Relaxed surfaces of HfVO4 (Cmmm)

Miller indices refer to the conventional cell with roughly a = 6.4 Å, b = 6.5 Å, c = 3.1 Å. A slab's termination, or an adsorbate's site, needn't be the most stable one. Unless it was free, the lattice is the bulk crystal's, which may come from another functional.

A (010) slab (4 Hf, 16 O and 4 V atoms, net moment 0.5 μB), relaxed in r2SCAN:
24
Lattice="3.1235 0 0 0 6.4974 0 0 0 27.3678" pbc="T T F"
O 2.945 6.494 7.37
V 1.153 6.494 8.363
O 1.438 1.956 8.501
O 1.438 4.536 8.501
Hf 3 3.246 8.914
O 0.108 6.494 9.891
O 3.081 3.246 10.836
Hf 3.104 6.494 11.885
O 1.548 1.362 12.022
O 1.548 5.13 12.022
V 1.532 3.246 12.169
O 3.096 3.246 13.321
O 0.016 6.494 14.035
V 1.58 6.494 15.187
O 1.564 1.881 15.334
O 1.564 4.61 15.334
Hf 0.008 3.246 15.471
O 0.031 6.494 16.52
O 3.004 3.246 17.465
Hf 0.112 6.494 18.442
O 1.674 1.287 18.855
O 1.674 5.204 18.855
V 1.959 3.246 18.993
O 0.167 3.246 19.986

A (100) slab (8 Hf, 32 O and 8 V atoms), relaxed in r2SCAN:
48
Lattice="3.1235 0 0 0 13.2146 0 0 0 27.4661" pbc="T T F"
O 1.562 0.002 7.322
O 1.562 6.609 7.322
Hf 0 0.001 8.457
Hf 0 6.609 8.457
O 0 2.125 8.711
O 0 4.486 8.709
O 0 8.732 8.712
O 0 11.093 8.71
V 1.562 3.306 9.064
V 1.562 9.913 9.065
O 1.562 0 10.075
O 1.562 6.607 10.075
O 1.562 3.307 10.78
O 1.562 9.914 10.78
V 1.562 0.002 11.809
V 1.562 6.609 11.809
O 0 1.246 12.019
O 0 5.364 12.022
O 0 7.853 12.02
O 0 11.972 12.022
Hf 0 3.305 12.323
Hf 0 9.913 12.324
O 1.562 3.303 13.538
O 1.562 9.91 13.538
O 1.562 0.001 13.928
O 1.562 6.608 13.928
Hf 0 6.606 15.143
Hf 0 13.213 15.143
O 0 2.058 15.446
O 0 4.546 15.444
O 0 8.665 15.447
O 0 11.154 15.444
V 1.562 3.302 15.657
V 1.562 9.909 15.657
O 1.562 6.604 16.686
O 1.562 13.212 16.686
O 1.562 3.304 17.391
O 1.562 9.911 17.392
V 1.562 6.605 18.402
V 1.562 13.213 18.402
O 0 1.179 18.755
O 0 5.425 18.757
O 0 7.786 18.755
O 0 12.033 18.757
Hf 0 3.302 19.009
Hf 0 9.909 19.009
O 1.562 3.302 20.144
O 1.562 9.909 20.144

A (111) slab (16 Hf, 64 O and 16 V atoms), relaxed in r2SCAN:
96
Lattice="7.2092 0 0 2.7067 14.364 0 0 0 24.3964" pbc="T T F"
O 3.536 1.388 7.556
O 7.817 4.979 7.556
O 4.889 8.57 7.556
O 9.17 12.161 7.556
O 5.659 2.893 7.667
O 2.731 6.485 7.666
O 7.012 10.075 7.667
O 4.084 13.667 7.666
Hf 1.694 1.312 8.363
Hf 5.975 4.904 8.363
Hf 3.047 8.495 8.363
Hf 7.328 12.086 8.363
V 5.046 1.533 8.487
V 2.118 5.124 8.486
V 6.399 8.715 8.487
V 3.471 12.306 8.486
O 6.872 1.01 8.947
O 3.945 4.602 8.947
O 8.226 8.192 8.947
O 5.298 11.784 8.947
O 1.641 3.187 9.082
O 5.923 6.778 9.081
O 2.994 10.369 9.081
O 7.276 13.96 9.081
O 2.075 0.596 10.103
O 4.528 2.012 10.057
O 6.357 4.188 10.103
O 1.601 5.602 10.057
O 3.429 7.778 10.103
O 5.882 9.194 10.057
O 7.71 11.37 10.103
O 2.954 12.784 10.057
V 3.846 0.22 10.887
Hf 0.13 0.427 10.921
V 0.918 3.812 10.886
Hf 4.411 4.018 10.921
V 5.2 7.402 10.887
Hf 1.483 7.609 10.921
V 2.272 10.994 10.886
Hf 5.764 11.2 10.921
O 2.629 3.515 11.716
O 6.911 7.106 11.716
O 3.983 10.697 11.716
O 8.264 14.288 11.716
O 7.403 2.19 11.76
O 4.475 5.781 11.76
O 8.756 9.372 11.76
O 5.828 12.963 11.76
O 3.177 0.859 12.636
O 7.458 4.449 12.636
O 4.53 8.041 12.636
O 8.812 11.631 12.636
O 5.022 3.125 12.68
O 2.095 6.716 12.68
O 6.376 10.307 12.68
O 3.448 13.898 12.68
Hf 3.241 2.622 13.475
V 6.734 2.829 13.51
Hf 7.522 6.213 13.475
V 3.806 6.419 13.51
Hf 4.594 9.804 13.475
V 8.087 10.011 13.51
Hf 8.876 13.395 13.475
V 5.159 13.601 13.51
O 6.052 1.037 14.34
O 1.295 2.453 14.294
O 3.123 4.628 14.34
O 5.576 6.043 14.294
O 7.405 8.219 14.339
O 2.648 9.635 14.294
O 4.476 11.81 14.34
O 6.93 13.225 14.294
O 6.01 3.452 15.315
O 3.083 7.044 15.315
O 7.364 10.634 15.315
O 4.436 14.226 15.315
O 3.707 2.039 15.45
O 7.988 5.629 15.449
O 5.061 9.221 15.45
O 9.342 12.811 15.45
V 5.534 1.516 15.91
V 2.606 5.107 15.911
V 6.887 8.698 15.91
V 3.96 12.289 15.911
Hf 1.677 1.736 16.034
Hf 5.958 5.327 16.033
Hf 3.03 8.919 16.034
Hf 7.311 12.509 16.033
O 4.921 0.155 16.729
O 1.993 3.746 16.73
O 6.274 7.337 16.729
O 3.347 10.928 16.73
O 7.044 1.661 16.84
O 4.116 5.252 16.841
O 8.397 8.843 16.84
O 5.47 12.434 16.841

A (101) slab (16 Hf, 64 O and 16 V atoms), relaxed in r2SCAN:
96
Lattice="7.2092 0 0 0 13.2146 0 0 0 27.8972" pbc="T T F"
O 3.596 0.008 7.519
Hf 1.752 0.004 8.424
O 1.308 1.963 8.442
O 1.31 11.265 8.438
V 4.91 0.014 8.696
O 6.31 3.486 8.929
O 6.303 9.759 8.915
O 6.706 0.007 8.972
V 0.621 3.057 9.701
V 0.614 10.169 9.7
O 4.31 1.302 9.796
O 4.172 7.9 9.781
Hf 4.516 9.886 9.848
O 4.305 11.933 9.796
Hf 4.525 3.358 9.875
O 4.19 5.33 9.853
O 1.92 6.589 10.199
O 1.95 0.002 10.367
O 2.468 3.325 10.401
O 2.468 9.899 10.384
V 3.546 6.646 10.753
Hf 7.195 0.007 11.119
O 0.001 2.059 11.123
O 7.206 11.168 11.124
O 0.061 4.541 11.233
Hf 0.16 6.627 11.231
O 0.083 8.686 11.192
V 3.598 13.198 11.441
O 4.81 9.92 11.748
O 4.805 3.277 11.778
O 5.399 6.621 11.815
O 5.333 -0.001 12.007
Hf 2.774 3.342 12.428
O 2.957 7.793 12.41
Hf 2.777 9.802 12.411
O 2.918 5.361 12.507
O 2.904 1.227 12.594
V 6.589 3.383 12.626
V 6.579 9.853 12.625
O 2.912 11.946 12.592
O 0.555 0.016 13.064
O 0.493 6.628 13.147
O 1.028 9.941 13.448
O 1.018 3.219 13.47
V 2.297 6.556 13.831
Hf 5.687 6.62 13.79
O 5.851 4.544 13.937
O 5.852 8.681 13.926
O 5.855 2.073 13.968
O 5.857 11.152 13.957
Hf 6.021 0.012 14.104
V 2.202 13.163 14.063
O 3.471 3.334 14.446
O 3.481 9.826 14.424
O 4.005 0.021 14.747
O 3.943 6.623 14.831
V 5.128 3.246 15.269
O 1.586 5.338 15.303
O 1.595 7.835 15.3
V 5.119 9.99 15.268
O 1.581 11.969 15.387
O 1.542 1.186 15.485
Hf 1.721 3.195 15.483
Hf 1.725 9.949 15.465
O 6.375 6.607 15.887
O 6.309 0.014 16.08
O 6.897 3.313 16.147
O 6.903 9.885 16.116
V 0.9 6.591 16.454
Hf 4.339 0.02 16.663
O 4.415 2.079 16.702
O 4.437 11.148 16.662
O 4.502 4.561 16.771
Hf 4.513 6.615 16.774
O 4.498 8.667 16.772
V 0.953 0.039 17.142
O 2.03 3.292 17.51
O 2.549 6.609 17.527
O 2.03 9.932 17.493
O 2.579 13.196 17.696
Hf 7.192 3.279 18.046
Hf 7.183 9.966 18.019
O 0.309 11.938 18.041
O 0.326 1.293 18.114
O 0.193 5.326 18.098
O 0.188 7.91 18.098
V 3.884 3.561 18.194
V 3.878 9.665 18.193
O 5.002 6.615 18.923
O 5.404 3.152 18.979
O 5.398 10.094 18.965
V 6.798 6.622 19.198
O 3.188 4.657 19.456
Hf 2.748 6.612 19.47
O 3.191 8.571 19.452
O 0.904 6.615 20.374

A (101) slab (16 Hf, 64 O and 16 V atoms), relaxed in r2SCAN:
96
Lattice="7.2092 0 0 0 13.2146 0 0 0 26.4897" pbc="T T F"
O 3.526 0.127 7.533
O 3.526 6.734 7.533
Hf 1.672 0.146 8.407
O 1.272 2.087 8.438
O 1.243 4.735 8.352
Hf 1.672 6.754 8.407
O 1.272 8.694 8.438
O 1.243 11.342 8.352
V 4.892 0.09 8.665
O 6.18 3.353 8.711
V 4.892 6.698 8.665
O 6.18 9.96 8.711
O 6.694 0.081 8.869
O 6.694 6.688 8.869
V 0.597 3.474 9.31
V 0.597 10.081 9.31
O 4.331 5.408 9.783
O 4.331 12.015 9.783
O 4.325 1.319 9.852
Hf 4.504 3.372 9.897
O 4.325 7.927 9.852
Hf 4.504 9.98 9.897
O 1.937 0.052 10.308
O 1.937 6.659 10.308
O 2.532 3.374 10.388
O 2.532 9.981 10.388
O 0.046 4.519 10.881
O 0.046 11.126 10.881
O 7.168 2.044 11.058
Hf 7.187 6.606 11.098
O 7.168 8.651 11.058
Hf 7.188 13.213 11.098
V 3.617 0.047 11.414
V 3.617 6.655 11.414
O 4.765 3.382 11.796
O 4.765 9.989 11.796
O 5.326 6.572 12.017
O 5.326 13.179 12.017
V 6.601 3.24 12.431
Hf 2.746 3.357 12.387
V 6.601 9.848 12.431
Hf 2.746 9.965 12.387
O 2.893 1.279 12.581
O 2.872 5.413 12.561
O 2.893 7.886 12.581
O 2.872 12.02 12.561
O 0.538 6.555 13.031
O 0.538 13.162 13.031
O 1.037 3.356 13.459
O 1.037 9.963 13.459
O 5.891 2.025 13.908
O 5.912 4.498 13.929
O 5.891 8.632 13.908
O 5.912 11.106 13.929
V 2.182 0.063 14.059
Hf 6.038 6.554 14.103
V 2.183 6.671 14.059
Hf 6.037 13.161 14.103
O 3.458 3.339 14.472
O 3.458 9.946 14.472
O 4.019 6.529 14.694
O 4.018 13.137 14.694
V 5.167 3.256 15.075
V 5.167 9.864 15.075
O 1.616 1.259 15.431
Hf 1.596 3.305 15.392
O 1.616 7.867 15.431
Hf 1.596 9.913 15.392
O 1.529 5.392 15.609
O 1.529 11.999 15.609
O 6.252 6.537 16.101
O 6.252 13.144 16.101
O 6.847 3.252 16.182
O 6.847 9.859 16.182
O 4.459 1.984 16.638
Hf 4.28 6.539 16.593
O 4.459 8.591 16.638
Hf 4.28 13.146 16.593
O 4.453 4.503 16.707
O 4.453 11.111 16.707
V 0.978 6.437 17.18
V 0.978 13.045 17.18
O 2.089 3.223 17.621
O 2.09 9.83 17.621
V 3.892 3.213 17.824
O 2.604 6.558 17.779
V 3.892 9.821 17.824
O 2.604 13.165 17.779
O 0.302 1.217 18.052
Hf 7.111 3.157 18.083
O 0.332 5.176 18.138
O 0.302 7.824 18.052
Hf 7.111 9.765 18.083
O 0.332 11.783 18.138
O 5.258 3.177 18.957
O 5.258 9.784 18.957

A (110) slab (12 Hf, 48 O and 12 V atoms), relaxed in r2SCAN:
72
Lattice="3.1235 0 0 0 18.5335 0 0 0 28.8982" pbc="T T F"
O 2.532 6.247 7.83
O 0.64 15.514 7.831
O 0.512 1.726 8.706
O 0.709 4.246 8.733
V 1.082 6.123 8.687
O 2.659 10.993 8.706
O 2.461 13.513 8.734
V 2.09 15.389 8.688
O 1.123 8.221 8.921
O 2.049 17.488 8.921
Hf 2.188 2.963 9.455
Hf 0.983 12.229 9.455
Hf 2.696 9.192 9.752
Hf 0.476 18.459 9.753
O 1.472 6.051 10.436
O 1.7 15.318 10.437
O 1.988 1.092 10.731
O 1.184 10.358 10.73
O 0.411 3.113 11.079
O 2.764 12.379 11.08
O 2.983 8.014 11.389
O 0.189 17.281 11.389
V 1.474 6.918 11.979
V 1.697 16.184 11.979
V 1.61 2.201 12.277
V 1.561 11.469 12.277
O 3.069 5.999 12.822
O 0.102 15.265 12.822
O 0.163 1.358 13.041
O 3.008 10.624 13.041
O 1.734 3.576 13.434
O 1.438 12.843 13.434
O 1.461 8.175 13.582
O 1.711 17.442 13.582
Hf 0.148 4.7 14.373
Hf 3.024 13.967 14.373
Hf 3.024 9.035 14.496
Hf 0.148 18.301 14.497
O 1.711 5.559 15.287
O 1.461 14.827 15.287
O 1.734 0.892 15.435
O 1.438 10.158 15.435
O 0.163 3.11 15.828
O 3.008 12.377 15.829
O 0.102 7.736 16.047
O 3.069 17.003 16.047
V 1.61 2.267 16.592
V 1.561 11.533 16.592
V 1.697 6.817 16.89
V 1.474 16.084 16.89
O 0.189 5.721 17.48
O 2.983 14.988 17.48
O 0.411 1.355 17.79
O 2.764 10.623 17.789
O 1.988 3.376 18.138
O 1.184 12.644 18.139
O 1.7 7.683 18.432
O 1.472 16.95 18.433
Hf 0.476 4.543 19.116
Hf 2.696 13.81 19.117
Hf 2.188 1.505 19.414
Hf 0.983 10.772 19.414
O 2.049 5.513 19.948
O 1.123 14.781 19.948
O 0.709 0.222 20.136
O 2.461 9.489 20.135
O 0.512 2.742 20.163
V 2.09 7.613 20.181
O 2.659 12.009 20.164
V 1.082 16.879 20.182
O 0.64 7.488 21.038
O 2.532 16.754 21.039

A (110) slab (20 Hf, 80 O and 20 V atoms), relaxed in r2SCAN:
120
Lattice="3.1235 0 0 0 18.5335 0 0 0 38.1637" pbc="T T F"
O 2.507 6.302 7.848
O 0.616 15.569 7.848
O 0.535 1.759 8.662
O 0.71 4.284 8.678
V 1.051 6.167 8.696
O 2.588 11.026 8.662
O 2.413 13.551 8.678
V 2.072 15.434 8.696
O 1.065 8.268 8.91
O 2.058 17.534 8.91
Hf 2.188 3 9.404
Hf 0.936 12.267 9.404
Hf 2.638 9.237 9.733
Hf 0.486 18.504 9.733
O 1.41 6.094 10.448
O 1.714 15.36 10.448
O 2.018 1.163 10.699
O 1.105 10.43 10.699
O 0.628 3.222 10.98
O 2.495 12.489 10.98
O 2.929 8.056 11.371
O 0.195 17.322 11.371
V 1.413 6.968 11.995
V 1.71 16.235 11.995
V 1.421 2.183 12.27
V 1.703 11.45 12.27
O 3.004 6.081 12.89
O 0.119 15.348 12.89
O 0.039 1.464 12.993
O 3.084 10.731 12.993
O 1.586 3.655 13.461
O 1.473 8.288 13.538
O 1.538 12.922 13.461
O 1.65 17.555 13.537
Hf 0.009 4.657 14.375
Hf 3.115 13.923 14.375
Hf 3.045 9.06 14.535
Hf 0.079 18.327 14.535
O 1.626 0.942 15.373
O 1.563 5.574 15.396
O 1.498 10.208 15.373
O 1.56 14.841 15.396
O 0.011 3.156 15.872
O 3.112 12.423 15.872
O 3.106 7.709 15.975
O 0.017 16.976 15.975
V 1.51 2.246 16.679
V 1.613 11.513 16.679
V 1.547 6.786 16.847
V 1.577 16.053 16.847
O 0.017 1.347 17.571
O 3.107 10.614 17.571
O 3.116 5.922 17.654
O 0.008 15.189 17.654
O 1.569 3.514 18.125
O 1.561 8.153 18.125
O 1.554 12.78 18.125
O 1.562 17.42 18.125
Hf 0.004 9.19 19.045
Hf 3.119 18.456 19.045
Hf 0.004 4.4 19.119
Hf 3.119 13.667 19.119
O 1.554 0.809 20.039
O 1.561 5.436 20.039
O 1.569 10.076 20.039
O 1.562 14.703 20.039
O 3.116 7.667 20.51
O 0.008 16.934 20.51
O 3.107 2.976 20.593
O 0.017 12.242 20.593
V 1.547 6.803 21.317
V 1.577 16.07 21.317
V 1.613 2.076 21.485
V 1.51 11.343 21.485
O 3.106 5.88 22.189
O 0.017 15.147 22.189
O 3.112 1.166 22.291
O 0.011 10.433 22.291
O 1.498 3.381 22.791
O 1.563 8.015 22.768
O 1.626 12.648 22.791
O 1.56 17.282 22.768
Hf 3.045 4.529 23.629
Hf 0.079 13.796 23.629
Hf 0.009 8.933 23.788
Hf 3.115 18.2 23.788
O 1.473 5.301 24.626
O 1.65 14.568 24.626
O 1.538 0.668 24.703
O 1.586 9.934 24.703
O 3.084 2.859 25.171
O 0.039 12.126 25.171
O 3.004 7.508 25.273
O 0.119 16.775 25.273
V 1.703 2.14 25.893
V 1.421 11.406 25.893
V 1.413 6.621 26.169
V 1.71 15.888 26.169
O 2.929 5.534 26.793
O 0.195 14.801 26.793
O 2.495 1.101 27.184
O 0.628 10.368 27.184
O 1.105 3.159 27.465
O 2.018 12.426 27.465
O 1.41 7.496 27.716
O 1.714 16.763 27.716
Hf 2.638 4.352 28.431
Hf 0.486 13.619 28.431
Hf 0.936 1.322 28.76
Hf 2.188 10.589 28.76
O 1.065 5.322 29.254
O 2.058 14.589 29.254
O 2.413 0.038 29.486
O 2.588 2.564 29.502
V 1.051 7.423 29.467
O 0.71 9.305 29.486
O 0.535 11.831 29.502
V 2.072 16.689 29.467
O 2.507 7.287 30.316
O 0.616 16.554 30.316
